Relaxed surfaces of Ag (P-3m1)

Miller indices refer to the conventional cell with roughly a = 5.6 Å, c = 27.2 Å. A slab's termination, or an adsorbate's site, needn't be the most stable one. Unless it was free, the lattice is the bulk crystal's, which may come from another functional.

A (0001) slab (Ag86), relaxed in LDA:
86
Lattice="5.639 0 0 0 9.767 0 0 0 41.5274" pbc="T T F"
Ag 0 0.043 7.197
Ag 0 1.685 9.27
Ag 1.41 4.102 9.277
Ag 4.229 4.102 9.277
Ag 2.819 6.521 9.275
Ag 1.427 8.95 9.259
Ag 4.212 8.95 9.259
Ag 1.424 0.838 11.514
Ag 4.215 0.838 11.514
Ag 0 3.27 11.517
Ag 2.819 3.254 11.493
Ag 1.395 5.732 11.503
Ag 4.244 5.732 11.503
Ag 0 8.149 11.518
Ag 2.819 8.17 11.511
Ag 0 0.017 13.826
Ag 2.819 0.016 13.835
Ag 1.414 2.461 13.82
Ag 4.225 2.461 13.82
Ag 0 4.899 13.811
Ag 2.819 4.9 13.81
Ag 1.414 7.34 13.821
Ag 4.225 7.34 13.821
Ag 0 1.639 16.126
Ag 2.819 1.637 16.138
Ag 1.411 4.08 16.132
Ag 4.228 4.08 16.132
Ag 0 6.517 16.128
Ag 2.819 6.512 16.139
Ag 1.407 8.958 16.138
Ag 4.232 8.958 16.138
Ag 1.407 0.819 18.445
Ag 4.232 0.819 18.445
Ag 0 3.261 18.446
Ag 2.819 3.261 18.45
Ag 2.819 8.14 18.444
Ag 1.407 5.7 18.452
Ag 4.232 5.7 18.452
Ag 0 8.14 18.452
Ag 0 0 20.764
Ag 2.819 0.002 20.754
Ag 1.41 2.442 20.764
Ag 4.229 2.442 20.764
Ag 0 4.882 20.774
Ag 2.819 4.883 20.764
Ag 1.41 7.325 20.764
Ag 4.229 7.325 20.764
Ag 0 1.622 23.078
Ag 2.819 1.623 23.081
Ag 1.412 4.064 23.083
Ag 4.227 4.064 23.083
Ag 0 6.51 23.083
Ag 2.819 6.51 23.076
Ag 1.413 8.951 23.075
Ag 4.226 8.951 23.075
Ag 1.408 0.803 25.396
Ag 4.231 0.803 25.396
Ag 0 3.246 25.389
Ag 2.819 3.245 25.401
Ag 1.413 5.692 25.39
Ag 4.226 5.692 25.39
Ag 0 8.138 25.389
Ag 2.819 8.133 25.4
Ag 1.405 2.422 27.708
Ag 4.234 2.422 27.708
Ag 0 4.868 27.693
Ag 2.819 4.867 27.701
Ag 1.405 7.311 27.706
Ag 4.234 7.311 27.706
Ag 0 9.75 27.718
Ag 2.819 9.751 27.716
Ag 0 1.63 30.034
Ag 2.819 1.614 30.011
Ag 1.396 4.045 30.013
Ag 4.243 4.045 30.013
Ag 0 6.48 30.016
Ag 2.819 6.501 30.01
Ag 1.424 8.919 30.024
Ag 4.215 8.919 30.024
Ag 1.409 0.782 32.251
Ag 4.23 0.782 32.251
Ag 2.819 3.199 32.258
Ag 1.392 5.7 32.269
Ag 4.247 5.7 32.269
Ag 0 8.129 32.252
Ag 2.819 4.841 34.33

A (01-11) slab (Ag129), relaxed in LDA with the first 56 atoms held:
129
Lattice="5.639 0 0 -2.8195 27.5634 0 0 0 29.1937" pbc="T T F"
Ag 1.411 7.825 11.615
Ag 4.228 7.825 11.615
Ag 0 21.907 11.56
Ag 2.819 21.902 11.562
Ag 0 10.238 12.008
Ag 2.819 10.242 12.006
Ag -1.424 24.326 11.96
Ag 1.424 24.326 11.96
Ag 1.409 12.659 12.398
Ag 4.23 12.659 12.398
Ag 0 26.677 12.381
Ag 0 15.08 12.789
Ag 2.819 15.08 12.789
Ag 0 3.482 13.197
Ag -1.409 17.5 13.18
Ag 1.409 17.5 13.18
Ag 1.424 5.834 13.619
Ag 4.215 5.834 13.619
Ag 0 19.921 13.57
Ag 2.819 19.917 13.572
Ag 0 8.252 14.018
Ag 2.819 8.257 14.017
Ag -1.411 22.334 13.964
Ag 1.411 22.334 13.964
Ag 2.819 24.754 14.339
Ag 1.409 10.67 14.409
Ag 4.23 10.67 14.409
Ag 0 24.737 14.359
Ag -1.388 27.103 14.747
Ag 1.388 27.103 14.747
Ag 0 13.092 14.801
Ag 2.819 13.089 14.802
Ag 0 1.73 15.192
Ag -1.41 15.512 15.192
Ag 1.41 15.512 15.192
Ag 1.432 3.921 15.638
Ag 4.207 3.921 15.638
Ag 0 17.935 15.583
Ag 2.819 17.932 15.584
Ag 0 6.27 16.046
Ag 2.819 6.287 16.026
Ag -1.411 20.354 15.976
Ag 1.411 20.354 15.976
Ag 1.409 8.69 16.421
Ag 4.23 8.69 16.421
Ag 0 22.767 16.368
Ag 2.819 22.772 16.367
Ag 0 11.107 16.812
Ag 2.819 11.103 16.815
Ag -1.396 25.191 16.766
Ag 1.396 25.191 16.766
Ag 1.41 13.525 17.205
Ag 4.229 13.525 17.205
Ag 2.819 27.542 17.188
Ag 0 15.945 17.596
Ag 2.819 15.945 17.596
Ag 0 9.537 7.295
Ag 2.82 9.534 7.296
Ag 1.411 11.903 7.602
Ag 4.229 11.904 7.601
Ag 0 14.274 7.995
Ag 2.819 14.275 7.994
Ag -1.41 16.66 8.377
Ag 1.411 16.661 8.376
Ag 2.822 2.857 8.612
Ag 0 19.051 8.766
Ag 2.82 19.053 8.765
Ag 1.392 5.108 8.857
Ag 4.249 5.109 8.857
Ag 0 7.456 9.141
Ag 2.821 7.452 9.138
Ag -1.41 21.445 9.152
Ag 1.41 21.445 9.151
Ag 2.82 23.835 9.547
Ag 1.411 9.832 9.631
Ag 4.229 9.833 9.631
Ag -0.001 23.825 9.552
Ag 0 12.253 10.007
Ag 2.82 12.258 10.006
Ag -1.441 26.187 10.008
Ag 1.439 26.185 10.007
Ag 2.82 0.855 10.378
Ag -1.408 14.666 10.393
Ag 1.409 14.666 10.393
Ag 0 17.076 10.781
Ag 2.82 17.075 10.78
Ag 1.378 3.06 10.901
Ag 4.26 3.06 10.903
Ag 0 5.448 11.226
Ag 2.82 5.426 11.247
Ag -1.408 19.485 11.171
Ag 1.408 19.486 11.171
Ag 2.82 4.315 17.97
Ag -1.411 18.355 17.982
Ag 1.411 18.355 17.983
Ag 1.395 6.728 18.39
Ag 4.245 6.728 18.39
Ag 0 20.757 18.371
Ag 2.819 20.765 18.374
Ag 0 9.19 18.797
Ag 2.82 9.178 18.797
Ag -1.406 23.162 18.764
Ag 1.406 23.162 18.764
Ag 0 25.578 19.122
Ag 2.82 25.552 19.142
Ag 1.41 11.605 19.283
Ag 4.229 11.605 19.282
Ag 1.378 0.366 19.483
Ag 4.262 0.365 19.485
Ag 0 13.988 19.612
Ag 2.819 13.987 19.61
Ag 2.821 2.572 19.998
Ag -1.41 16.371 20.001
Ag 1.41 16.371 20.002
Ag 1.382 4.819 20.311
Ag 4.26 4.819 20.311
Ag 0 18.746 20.388
Ag 2.819 18.75 20.388
Ag 0 7.158 20.796
Ag 2.82 7.167 20.79
Ag -1.409 21.12 20.775
Ag 1.409 21.12 20.775
Ag 1.408 9.532 21.127
Ag 4.231 9.532 21.127
Ag 0 23.475 21.173
Ag 2.82 23.477 21.164
Ag -1.424 25.825 21.516
Ag 1.424 25.824 21.516
Ag 2.819 0.528 21.76

A (10-14) slab (Ag129), relaxed in LDA with the first 43 atoms held:
129
Lattice="5.639 0 0 0 33.4286 0 0 0 24.561" pbc="T T F"
Ag 1.411 1.101 11.202
Ag 4.228 1.101 11.202
Ag 1.411 3.924 11.227
Ag 4.228 3.924 11.227
Ag 1.432 28.924 11.192
Ag 4.207 28.924 11.192
Ag 1.424 31.705 11.163
Ag 4.215 31.705 11.163
Ag 1.41 6.752 11.259
Ag 4.229 6.752 11.259
Ag 1.41 9.58 11.289
Ag 4.229 9.58 11.289
Ag 1.409 12.408 11.319
Ag 4.23 12.408 11.319
Ag 1.409 15.237 11.351
Ag 4.23 15.237 11.351
Ag 1.409 18.059 11.376
Ag 4.23 18.059 11.376
Ag 1.396 20.884 11.415
Ag 4.243 20.884 11.415
Ag 1.388 23.665 11.386
Ag 4.251 23.665 11.386
Ag 2.819 27.519 13.143
Ag 0 2.495 13.21
Ag 2.819 2.5 13.211
Ag 0 5.323 13.238
Ag 2.819 5.326 13.24
Ag 0 30.264 13.164
Ag 2.819 30.29 13.163
Ag 0 33.099 13.18
Ag 2.819 33.103 13.182
Ag 0 8.153 13.27
Ag 2.819 8.153 13.27
Ag 0 10.984 13.302
Ag 2.819 10.981 13.301
Ag 0 13.811 13.331
Ag 2.819 13.807 13.329
Ag 2.819 24.868 13.27
Ag 0 16.636 13.361
Ag 2.819 16.632 13.359
Ag 2.819 19.446 13.378
Ag 0 19.471 13.376
Ag 2.819 22.216 13.398
Ag 1.416 1.172 7.242
Ag 4.223 1.172 7.242
Ag 1.409 3.981 7.249
Ag 4.23 3.981 7.249
Ag 1.409 6.799 7.281
Ag 4.23 6.799 7.281
Ag 1.409 9.618 7.309
Ag 4.23 9.618 7.309
Ag 1.411 12.439 7.339
Ag 4.228 12.439 7.339
Ag 1.419 31.812 7.328
Ag 4.22 31.812 7.328
Ag 1.41 15.256 7.364
Ag 4.229 15.256 7.364
Ag 1.409 18.057 7.39
Ag 4.23 18.057 7.39
Ag 1.411 20.843 7.424
Ag 4.228 20.843 7.424
Ag 1.439 23.595 7.464
Ag 4.2 23.595 7.464
Ag 1.484 26.246 7.6
Ag 4.155 26.246 7.6
Ag 0 2.549 9.208
Ag 2.819 2.552 9.214
Ag 0 5.367 9.235
Ag 2.819 5.367 9.232
Ag 0 30.346 9.204
Ag 2.819 33.145 9.224
Ag 0 33.161 9.217
Ag 0 8.189 9.265
Ag 2.819 8.19 9.263
Ag 0 11.01 9.292
Ag 2.819 11.014 9.295
Ag 0 13.827 9.321
Ag 2.819 13.838 9.325
Ag 0 27.671 9.307
Ag 0 16.646 9.357
Ag 2.819 16.649 9.35
Ag 0 19.447 9.385
Ag 2.819 19.455 9.388
Ag 0 22.243 9.407
Ag 2.819 22.266 9.427
Ag 0 24.982 9.473
Ag 1.41 26.16 15.123
Ag 4.229 26.16 15.123
Ag 1.396 28.914 15.132
Ag 4.243 28.914 15.132
Ag 1.407 1.083 15.205
Ag 4.231 1.083 15.205
Ag 1.409 3.9 15.235
Ag 4.23 3.9 15.235
Ag 1.411 31.704 15.181
Ag 4.228 31.704 15.181
Ag 1.41 6.721 15.265
Ag 4.229 6.721 15.265
Ag 1.409 9.547 15.296
Ag 4.23 9.547 15.296
Ag 1.409 12.368 15.324
Ag 4.23 12.368 15.324
Ag 1.408 15.191 15.343
Ag 4.231 15.191 15.343
Ag 1.436 20.855 15.319
Ag 4.203 20.855 15.319
Ag 1.435 18.03 15.376
Ag 4.204 18.03 15.376
Ag 0 24.782 16.909
Ag 0 22.177 17.114
Ag 0 27.53 17.084
Ag 2.819 27.574 17.086
Ag 0 2.475 17.193
Ag 2.819 2.477 17.191
Ag 0 5.295 17.218
Ag 2.819 5.293 17.219
Ag 0 8.117 17.249
Ag 2.819 8.112 17.249
Ag 0 19.427 17.196
Ag 0 30.302 17.152
Ag 2.819 30.321 17.157
Ag 0 33.097 17.168
Ag 2.819 33.104 17.171
Ag 0 10.94 17.278
Ag 2.819 10.934 17.278
Ag 2.819 13.743 17.305
Ag 0 13.767 17.304
Ag 0 16.607 17.296
Ag 2.819 16.55 17.288

A (01-13) slab (Ag129), relaxed in LDA with the first 65 atoms held:
129
Lattice="5.639 0 0 -2.8195 30.8307 0 0 0 29.1459" pbc="T T F"
Ag 2.819 2.321 11.497
Ag -1.41 17.736 11.497
Ag 1.41 17.736 11.497
Ag 1.388 0.1 11.757
Ag 4.251 0.1 11.757
Ag 0 15.314 11.879
Ag 2.819 15.312 11.881
Ag 0 28.572 12.102
Ag 2.819 28.562 12.125
Ag 1.409 12.891 12.263
Ag 4.23 12.891 12.263
Ag -1.409 26.156 12.499
Ag 1.409 26.156 12.499
Ag 0 10.472 12.645
Ag 2.819 10.476 12.642
Ag 0 23.737 12.881
Ag 2.819 23.74 12.878
Ag 1.424 8.049 13.019
Ag 4.215 8.049 13.019
Ag -1.41 21.318 13.262
Ag 1.41 21.318 13.262
Ag 0 5.683 13.352
Ag 0 18.896 13.645
Ag 2.819 18.896 13.645
Ag 2.819 1.278 13.939
Ag -1.41 16.475 14.028
Ag 1.41 16.475 14.028
Ag -1.424 29.743 14.272
Ag 1.424 29.743 14.272
Ag 0 14.056 14.409
Ag 2.819 14.052 14.413
Ag 0 27.321 14.646
Ag 2.819 27.316 14.649
Ag 1.409 11.637 14.791
Ag 4.23 11.637 14.791
Ag -1.409 24.901 15.028
Ag 1.409 24.901 15.028
Ag 0 9.221 15.189
Ag 2.819 9.231 15.165
Ag 0 22.478 15.411
Ag 2.819 22.481 15.41
Ag 1.432 6.862 15.534
Ag 4.207 6.862 15.534
Ag 0 4.641 15.794
Ag -1.41 20.056 15.794
Ag 1.41 20.056 15.794
Ag 1.432 2.421 16.054
Ag 4.207 2.421 16.054
Ag 0 17.632 16.178
Ag 2.819 17.635 16.176
Ag 0 0.061 16.399
Ag 2.819 0.052 16.422
Ag 1.411 15.212 16.559
Ag 4.228 15.212 16.559
Ag -1.411 28.476 16.796
Ag 1.411 28.476 16.796
Ag 0 12.797 16.939
Ag 2.819 12.792 16.942
Ag 0 26.061 17.175
Ag 2.819 26.057 17.178
Ag 1.396 10.37 17.316
Ag 4.243 10.37 17.316
Ag 2.819 8.004 17.649
Ag -1.409 23.638 17.559
Ag 1.409 23.638 17.559
Ag 2.819 30.742 7.201
Ag -1.378 28.545 7.582
Ag 1.378 28.545 7.582
Ag 0 26.174 7.87
Ag 2.819 26.154 7.88
Ag -1.408 23.763 8.214
Ag 1.407 23.763 8.214
Ag 0 21.36 8.592
Ag 2.819 21.364 8.59
Ag -1.41 18.956 8.966
Ag 1.41 18.957 8.966
Ag 2.819 16.55 9.357
Ag 0 16.553 9.354
Ag 1.409 14.145 9.736
Ag 4.23 14.145 9.736
Ag 2.82 29.789 9.668
Ag -1.39 27.382 10.015
Ag 1.39 27.382 10.015
Ag 0 11.735 10.119
Ag 2.82 11.742 10.114
Ag 0 24.937 10.37
Ag 2.82 24.959 10.366
Ag 1.411 9.336 10.493
Ag 4.227 9.336 10.493
Ag -1.414 22.541 10.74
Ag 1.414 22.541 10.74
Ag 2.82 6.945 10.896
Ag -0.001 6.95 10.882
Ag 0 20.139 11.117
Ag 2.82 20.135 11.116
Ag 1.434 4.617 11.352
Ag 4.205 4.616 11.352
Ag 0 21.228 17.941
Ag 2.82 21.23 17.939
Ag 0.001 3.313 18.157
Ag -1.408 18.818 18.318
Ag 1.408 18.818 18.319
Ag 1.421 1.055 18.596
Ag 4.218 1.056 18.596
Ag 0 16.399 18.703
Ag 2.82 16.411 18.698
Ag 0 29.536 18.973
Ag 2.819 29.532 18.98
Ag 1.419 13.992 19.07
Ag 4.22 13.992 19.07
Ag -1.41 27.161 19.338
Ag 1.41 27.16 19.338
Ag 0 11.589 19.407
Ag 2.82 11.544 19.507
Ag 0 24.775 19.71
Ag 2.819 24.773 19.711
Ag 1.419 9.166 19.763
Ag 4.221 9.166 19.763
Ag -1.41 22.381 20.093
Ag 1.409 22.381 20.092
Ag 0 19.983 20.471
Ag 2.819 19.983 20.468
Ag -1.41 17.587 20.847
Ag 1.41 17.587 20.847
Ag 0 15.2 21.226
Ag 2.819 15.191 21.224
Ag 1.41 12.805 21.562
Ag 4.229 12.805 21.562
Ag 0.001 10.434 21.757

A (01-11) slab (Ag129), relaxed in LDA with the first 48 atoms held:
129
Lattice="5.639 0 0 -2.8195 27.5634 0 0 0 28.4276" pbc="T T F"
Ag 1.41 11.794 11.615
Ag 4.229 11.794 11.615
Ag 2.819 25.812 11.598
Ag 0 14.214 12.006
Ag 2.819 14.214 12.006
Ag 2.819 2.617 12.414
Ag -1.41 16.634 12.397
Ag 1.41 16.634 12.397
Ag 1.396 4.968 12.835
Ag 4.243 4.968 12.835
Ag 0 19.052 12.789
Ag 2.819 19.056 12.787
Ag 0 7.392 13.233
Ag 2.819 7.387 13.235
Ag -1.409 21.469 13.181
Ag 1.409 21.469 13.181
Ag 1.411 9.805 13.626
Ag 4.228 9.805 13.626
Ag 0 23.889 13.556
Ag 2.819 23.872 13.576
Ag 0 12.224 14.019
Ag 2.819 12.227 14.017
Ag -1.432 26.238 13.964
Ag 1.432 26.238 13.964
Ag 2.819 0.865 14.409
Ag -1.41 14.647 14.409
Ag 1.41 14.647 14.409
Ag 0 17.067 14.801
Ag 2.819 17.07 14.8
Ag 1.388 3.056 14.855
Ag 4.251 3.056 14.855
Ag 0 5.422 15.243
Ag -1.409 19.489 15.192
Ag 1.409 19.489 15.192
Ag 2.819 5.405 15.263
Ag 1.411 7.825 15.638
Ag 4.228 7.825 15.638
Ag 0 21.907 15.583
Ag 2.819 21.902 15.585
Ag 0 10.238 16.031
Ag 2.819 10.242 16.029
Ag -1.424 24.326 15.983
Ag 1.424 24.326 15.983
Ag 1.409 12.659 16.421
Ag 4.23 12.659 16.421
Ag 0 26.677 16.404
Ag 0 15.08 16.812
Ag 2.819 15.08 16.812
Ag 0 13.434 7.299
Ag 2.82 13.437 7.299
Ag -1.408 15.81 7.597
Ag 1.408 15.809 7.597
Ag 0.002 2.027 7.833
Ag 0 18.187 7.987
Ag 2.82 18.184 7.988
Ag 1.426 4.286 8.093
Ag 4.214 4.287 8.093
Ag 0.001 6.63 8.436
Ag 2.819 6.631 8.439
Ag -1.41 20.575 8.372
Ag 1.41 20.574 8.372
Ag 1.409 8.986 8.816
Ag 4.23 8.985 8.815
Ag 0.001 22.957 8.781
Ag 2.819 22.951 8.789
Ag 0 11.357 9.138
Ag 2.82 11.353 9.139
Ag -1.38 25.305 9.248
Ag 1.378 25.306 9.247
Ag 1.41 13.757 9.629
Ag 4.229 13.758 9.629
Ag 2.819 27.552 9.578
Ag 0 16.19 10.002
Ag 2.82 16.189 10.001
Ag 1.442 2.194 10.116
Ag 4.195 2.195 10.113
Ag -1.412 18.603 10.388
Ag 1.413 18.602 10.388
Ag 0 4.552 10.487
Ag 2.819 4.584 10.461
Ag 1.408 6.984 10.841
Ag 4.232 6.983 10.841
Ag 0.001 21.005 10.78
Ag 2.819 21.018 10.783
Ag 0 9.402 11.214
Ag 2.82 9.397 11.213
Ag -1.392 23.431 11.2
Ag 1.391 23.432 11.2
Ag 0.001 3.449 17.194
Ag -1.409 17.478 17.213
Ag 1.408 17.478 17.213
Ag 1.425 5.851 17.612
Ag 4.214 5.852 17.612
Ag 0 19.9 17.589
Ag 2.819 19.892 17.586
Ag 0 8.272 18.032
Ag 2.819 8.284 18.035
Ag -1.413 22.305 17.979
Ag 1.412 22.304 17.979
Ag 2.819 24.727 18.336
Ag 1.407 10.695 18.424
Ag 4.231 10.694 18.424
Ag 0.001 24.699 18.358
Ag -1.376 27.08 18.706
Ag 1.378 27.082 18.704
Ag 0 13.131 18.801
Ag 2.819 13.13 18.799
Ag 0.002 1.722 19.23
Ag -1.409 15.538 19.292
Ag 1.408 15.538 19.29
Ag 1.441 3.968 19.548
Ag 4.201 3.969 19.548
Ag -0.001 17.916 19.615
Ag 2.82 17.914 19.614
Ag 0.001 6.327 20.019
Ag 2.819 6.318 20.025
Ag -1.411 20.283 19.992
Ag 1.41 20.282 19.991
Ag 1.409 8.702 20.438
Ag 4.23 8.701 20.438
Ag 0 22.638 20.379
Ag 2.819 22.638 20.387
Ag -1.395 24.983 20.731
Ag 1.394 24.983 20.731
Ag 0 11.08 20.828
Ag 2.819 11.077 20.826
Ag 2.819 27.245 20.985
Ag 1.412 13.453 21.13
Ag 4.226 13.452 21.13

A (10-14) slab (Ag129), relaxed in LDA with the first 65 atoms held:
129
Lattice="5.639 0 0 0 33.4286 0 0 0 26.5408" pbc="T T F"
Ag 1.411 1.101 11.202
Ag 4.228 1.101 11.202
Ag 1.411 3.924 11.227
Ag 4.228 3.924 11.227
Ag 1.432 28.924 11.192
Ag 4.207 28.924 11.192
Ag 1.424 31.705 11.163
Ag 4.215 31.705 11.163
Ag 1.41 6.752 11.259
Ag 4.229 6.752 11.259
Ag 1.41 9.58 11.289
Ag 4.229 9.58 11.289
Ag 1.409 12.408 11.319
Ag 4.23 12.408 11.319
Ag 1.409 15.237 11.351
Ag 4.23 15.237 11.351
Ag 1.409 18.059 11.376
Ag 4.23 18.059 11.376
Ag 1.396 20.884 11.415
Ag 4.243 20.884 11.415
Ag 1.388 23.665 11.386
Ag 4.251 23.665 11.386
Ag 2.819 27.519 13.143
Ag 0 2.495 13.21
Ag 2.819 2.5 13.211
Ag 0 5.323 13.238
Ag 2.819 5.326 13.24
Ag 0 30.264 13.164
Ag 2.819 30.29 13.163
Ag 0 33.099 13.18
Ag 2.819 33.103 13.182
Ag 0 8.153 13.27
Ag 2.819 8.153 13.27
Ag 0 10.984 13.302
Ag 2.819 10.981 13.301
Ag 0 13.811 13.331
Ag 2.819 13.807 13.329
Ag 2.819 24.868 13.27
Ag 0 16.636 13.361
Ag 2.819 16.632 13.359
Ag 2.819 19.446 13.378
Ag 0 19.471 13.376
Ag 2.819 22.216 13.398
Ag 1.396 28.851 15.126
Ag 4.243 28.851 15.126
Ag 1.409 1.07 15.19
Ag 4.23 1.07 15.19
Ag 1.409 3.898 15.222
Ag 4.23 3.898 15.222
Ag 1.388 26.07 15.155
Ag 4.251 26.07 15.155
Ag 1.409 31.676 15.165
Ag 4.23 31.676 15.165
Ag 1.41 6.726 15.252
Ag 4.229 6.726 15.252
Ag 1.41 9.555 15.282
Ag 4.229 9.555 15.282
Ag 1.411 12.383 15.314
Ag 4.228 12.383 15.314
Ag 1.411 15.206 15.339
Ag 4.228 15.206 15.339
Ag 1.432 20.811 15.349
Ag 4.207 20.811 15.349
Ag 1.424 18.03 15.378
Ag 4.215 18.03 15.378
Ag 1.416 1.165 7.245
Ag 4.223 1.165 7.245
Ag 1.41 3.975 7.251
Ag 4.229 3.975 7.251
Ag 1.408 6.797 7.281
Ag 4.231 6.797 7.281
Ag 1.409 9.615 7.31
Ag 4.23 9.615 7.31
Ag 1.41 12.435 7.339
Ag 4.229 12.435 7.339
Ag 1.419 31.799 7.338
Ag 4.22 31.799 7.338
Ag 1.409 15.247 7.364
Ag 4.23 15.247 7.364
Ag 1.409 18.042 7.397
Ag 4.23 18.042 7.397
Ag 1.411 20.825 7.49
Ag 4.228 20.825 7.49
Ag 0 2.544 9.208
Ag 2.819 2.55 9.214
Ag 0 5.364 9.235
Ag 2.819 5.369 9.233
Ag 0 30.321 9.209
Ag 2.819 33.142 9.226
Ag 0 33.151 9.22
Ag 0 8.187 9.266
Ag 2.819 8.189 9.263
Ag 0 11.01 9.294
Ag 2.819 11.014 9.296
Ag 0 13.827 9.324
Ag 2.819 13.836 9.325
Ag 0 16.647 9.358
Ag 2.819 16.648 9.354
Ag 0 19.458 9.402
Ag 2.819 19.459 9.406
Ag 0 22.3 9.377
Ag 2.819 22.299 9.4
Ag 0 27.615 9.374
Ag 0 25.017 9.557
Ag 0 24.782 17.023
Ag 0 22.178 17.122
Ag 0 27.515 17.098
Ag 2.819 27.514 17.08
Ag 0 30.282 17.129
Ag 2.819 30.276 17.128
Ag 0 33.082 17.146
Ag 2.819 33.076 17.147
Ag 0 2.467 17.174
Ag 2.819 2.464 17.171
Ag 0 5.294 17.203
Ag 2.819 5.29 17.201
Ag 0 8.114 17.235
Ag 2.819 8.11 17.235
Ag 0 10.92 17.263
Ag 2.819 10.916 17.267
Ag 0 16.602 17.295
Ag 2.819 16.597 17.287
Ag 0 19.462 17.31
Ag 0 13.704 17.365
Ag 2.819 13.692 17.365
Ag 1.424 18.01 19.146
Ag 4.215 18.01 19.146
Ag 1.413 15.215 19.207
Ag 4.226 15.215 19.207

A (0001) slab (Ag43), relaxed in LDA with the first 32 atoms held:
43
Lattice="5.639 0 0 -2.8195 4.8835 0 0 0 39.4501" pbc="T T F"
Ag 1.424 0.822 11.517
Ag 4.215 0.822 11.517
Ag 2.819 3.239 11.517
Ag 0 3.256 11.537
Ag 0 0 13.827
Ag 2.819 0.001 13.832
Ag 1.411 2.441 13.832
Ag 4.228 2.441 13.832
Ag 0 1.626 16.137
Ag 2.819 1.628 16.141
Ag -1.411 4.07 16.137
Ag 1.411 4.07 16.137
Ag 0 3.256 18.448
Ag 1.409 0.814 18.451
Ag 4.23 0.814 18.451
Ag 2.819 3.256 18.451
Ag 0 0 20.764
Ag 2.819 0 20.764
Ag -1.41 2.442 20.764
Ag 1.41 2.442 20.764
Ag 0 1.627 23.076
Ag 2.819 1.628 23.079
Ag -1.41 4.07 23.076
Ag 1.41 4.07 23.076
Ag 1.409 0.813 25.39
Ag 4.23 0.813 25.39
Ag 0 3.256 25.386
Ag 2.819 3.257 25.39
Ag 0 0 27.701
Ag -1.409 2.442 27.696
Ag 1.409 2.442 27.696
Ag 0 4.883 27.696
Ag 0 0 7.205
Ag 0 1.654 9.271
Ag -1.387 4.056 9.271
Ag 1.387 4.056 9.271
Ag 0 1.645 30.005
Ag 2.819 1.628 29.985
Ag -1.395 4.061 30.005
Ag 1.395 4.061 30.005
Ag 1.41 0.814 32.228
Ag 4.229 0.814 32.228
Ag 2.819 3.255 32.228

A (10-13) slab (Ag129), relaxed in LDA with the first 47 atoms held:
129
Lattice="5.639 0 0 2.8195 30.8307 0 0 0 27.1105" pbc="T T F"
Ag 2.819 18.033 11.315
Ag 5.639 18.038 11.317
Ag 4.243 30.379 11.497
Ag 7.035 30.379 11.497
Ag 2.819 15.228 11.649
Ag 5.639 15.233 11.65
Ag 4.251 27.625 11.883
Ag 7.027 27.625 11.883
Ag 2.819 12.422 11.984
Ag 5.639 12.425 11.985
Ag 2.819 9.614 12.317
Ag 5.639 9.614 12.317
Ag 5.639 6.803 12.649
Ag 2.819 6.806 12.65
Ag 4.207 22.434 12.751
Ag 7.071 22.434 12.751
Ag 2.819 4 12.985
Ag 5.639 3.995 12.985
Ag 4.215 19.68 13.138
Ag 7.063 19.68 13.138
Ag 2.819 1.194 13.319
Ag 5.639 1.19 13.318
Ag 4.228 16.874 13.462
Ag 7.049 16.874 13.462
Ag 2.819 29.207 13.667
Ag 5.639 29.232 13.662
Ag 1.411 14.071 13.8
Ag 4.228 14.071 13.8
Ag 5.639 26.482 13.998
Ag 1.41 11.262 14.132
Ag 4.229 11.262 14.132
Ag 1.41 8.454 14.466
Ag 4.229 8.454 14.466
Ag 5.639 23.869 14.466
Ag 1.409 5.645 14.799
Ag 4.23 5.645 14.799
Ag 5.639 21.256 14.933
Ag 1.409 2.836 15.131
Ag 4.23 2.836 15.131
Ag 2.819 18.531 15.265
Ag 5.639 18.506 15.269
Ag 1.409 0.034 15.469
Ag 4.23 0.034 15.469
Ag 2.819 15.718 15.614
Ag 5.639 15.713 15.612
Ag 4.215 28.058 15.794
Ag 7.063 28.058 15.794
Ag 1.414 1.857 7.329
Ag 4.225 1.858 7.329
Ag 2.82 17.459 7.42
Ag 5.639 17.459 7.417
Ag 2.819 14.702 7.707
Ag 5.639 14.701 7.706
Ag 4.247 29.942 7.754
Ag 7.032 29.942 7.754
Ag 2.819 11.931 8.029
Ag 5.638 11.931 8.035
Ag 2.819 9.148 8.369
Ag 5.638 9.146 8.365
Ag 2.819 6.374 8.691
Ag 5.639 6.371 8.692
Ag 4.301 24.535 8.66
Ag 6.971 24.536 8.666
Ag 2.819 3.609 8.947
Ag 5.639 3.6 8.946
Ag 4.259 21.898 8.862
Ag 7.017 21.899 8.862
Ag 4.232 19.184 9.088
Ag 7.047 19.184 9.088
Ag 2.819 0.745 9.428
Ag 5.639 0.748 9.417
Ag 4.231 16.373 9.511
Ag 7.048 16.373 9.511
Ag 1.411 13.573 9.829
Ag 4.227 13.572 9.83
Ag 2.82 28.758 9.76
Ag 1.408 10.779 10.158
Ag 4.231 10.779 10.158
Ag 2.821 26.125 10.204
Ag 1.41 7.977 10.493
Ag 4.228 7.977 10.493
Ag 2.819 23.494 10.685
Ag 1.41 5.168 10.809
Ag 4.229 5.168 10.809
Ag 2.819 20.77 10.954
Ag 5.639 20.792 10.969
Ag 1.41 2.394 11.168
Ag 4.229 2.394 11.168
Ag 2.82 12.894 15.961
Ag 5.639 12.884 15.956
Ag 4.23 25.364 16.161
Ag 7.049 25.363 16.161
Ag 2.82 10.11 16.308
Ag 5.639 10.108 16.309
Ag 2.82 7.289 16.623
Ag 5.639 7.29 16.624
Ag 2.82 4.484 16.958
Ag 5.639 4.492 16.958
Ag 4.253 20.157 17.015
Ag 7.024 20.156 17.015
Ag 2.82 1.694 17.292
Ag 5.639 1.694 17.29
Ag 4.252 17.364 17.419
Ag 7.025 17.363 17.419
Ag 2.82 29.734 17.61
Ag 5.639 29.736 17.608
Ag 1.409 14.537 17.738
Ag 4.23 14.538 17.738
Ag 2.82 26.922 18.007
Ag 5.639 26.937 17.995
Ag 2.821 24.197 18.096
Ag 1.409 11.682 18.175
Ag 4.23 11.682 18.175
Ag 1.41 8.907 18.421
Ag 4.229 8.907 18.42
Ag 1.411 6.124 18.748
Ag 4.229 6.125 18.748
Ag 2.818 21.659 18.668
Ag 1.41 3.339 19.086
Ag 4.23 3.339 19.086
Ag 2.818 18.962 19.064
Ag 1.41 0.569 19.418
Ag 4.229 0.568 19.418
Ag 2.819 16.207 19.507
Ag 5.639 16.178 19.497
Ag 4.229 28.634 19.691
Ag 7.048 28.634 19.691
Ag 2.82 13.432 19.817
Ag 5.639 13.419 19.82
